Relaxed point defects in Ba2NiUO6 (Fm-3m)

Each is one defect in a periodic cell, named by the atoms that it adds and removes. Nearby atoms may have rearranged, and its site needn't be the most stable one. Unless it was free, the lattice is the bulk crystal's, which may come from another functional.

One interstitial Ni atom (Ba16Ni9O48U8, net moment 16 μB), relaxed in r2SCAN+U with the lattice free:
81
Lattice="-8.3332 -8.3332 0 -8.3887 8.3887 0.0024 -0.0266 8.3598 -8.4496" pbc="T T T"
O -8.412 4.202 -6.378
O -4.176 4.185 -6.416
Ba -10.486 6.303 -6.35
Ba -6.269 6.276 -6.403
O -12.602 8.381 -6.382
O -8.424 8.433 -6.359
O -4.195 8.42 -6.378
Ba -6.295 10.493 -6.35
O -8.372 12.611 -6.381
O -8.381 0.054 -6.267
Ba -10.461 2.136 -6.338
Ba -6.276 2.139 -6.321
O -12.549 4.223 -6.259
Ba -2.132 6.284 -6.32
Ba -10.517 10.526 -6.346
Ba -14.659 6.332 -5.854
O -4.185 2.055 -4.264
Ni -8.386 4.213 -4.262
O -6.332 4.197 -4.309
U -4.171 4.179 -4.283
O -2.047 4.193 -4.263
O -8.418 6.334 -4.308
O -4.188 6.341 -4.308
O -10.493 8.41 -4.263
U -8.424 8.432 -4.284
O -6.326 8.426 -4.307
Ni -4.205 8.394 -4.261
O -8.403 10.501 -4.263
Ni -8.365 -4.149 -4.206
O -8.372 -2.026 -4.155
O -6.299 0.047 -4.157
Ni -4.176 0.04 -4.206
O -10.467 0.07 -4.201
U -8.399 0.073 -4.181
O -12.543 2.132 -4.2
O -8.395 2.142 -4.202
O -14.632 4.222 -4.154
U -12.529 4.204 -4.178
O -10.458 4.217 -4.2
O -12.547 6.307 -4.156
Ba -6.277 6.284 -2.627
Ba -2.13 2.138 -2.164
O -8.409 8.417 -2.196
O -8.367 -4.16 -2.091
Ba -10.491 -2.085 -2.148
O -12.573 0.039 -2.079
O -4.166 0.041 -2.091
O -8.397 0.073 -2.106
Ba -14.669 2.136 -2.115
Ba -10.459 2.135 -2.084
Ba -6.24 2.165 -2.148
O -12.529 4.205 -2.107
O -8.364 4.248 -2.08
O -4.188 4.195 -2.131
Ba -10.462 6.344 -2.115
Ba -6.277 -2.049 -2.042
O -8.351 -6.231 -0.008
Ni -4.166 -4.16 -0.003
O -10.444 -4.132 -0.002
U -8.366 -4.148 -0.01
O -6.281 -4.142 -0.02
O -12.597 -2.073 0
O -8.359 -2.059 -0.009
O -4.183 -2.044 -0.02
O -14.686 0.016 -0.008
U -12.565 0.04 -0.006
O -10.486 0.027 -0.006
O -6.266 0.033 -0.008
U -4.178 0.04 -0.01
O -2.095 0.025 -0.008
Ni -0.039 0.047 -0.006
Ni -8.376 0.051 -0.007
O -12.577 2.113 -0.015
O -4.194 2.119 -0.002
O -8.351 2.162 -0.006
U -8.365 4.24 -0.006
Ni -4.173 4.181 -0.039
O -10.438 4.253 -0.014
O -6.252 4.273 0
Ni -6.303 6.313 -0.013
O -8.34 6.361 -0.009
